Relaxed surfaces of CdHf3B4 (P-6m2)

Miller indices refer to the conventional cell with roughly a = 3.1 Å, c = 12.0 Å. A slab's termination, or an adsorbate's site, needn't be the most stable one. Unless it was free, the lattice is the bulk crystal's, which may come from another functional.

A (0001) slab (4 B, 1 Cd and 3 Hf atoms), relaxed in r2SCAN with the first 3 atoms held:
8
Lattice="3.1572 0 0 -1.5786 2.7342 0 0 0 24.3682" pbc="T T F"
B 1.579 0.911 11.715
B 0 1.823 11.723
Hf 0 0 13.462
Cd 0 1.823 7.503
Hf 0 0 10.048
B 1.579 0.911 15.205
B 0 1.823 15.208
Hf 0 0 16.878
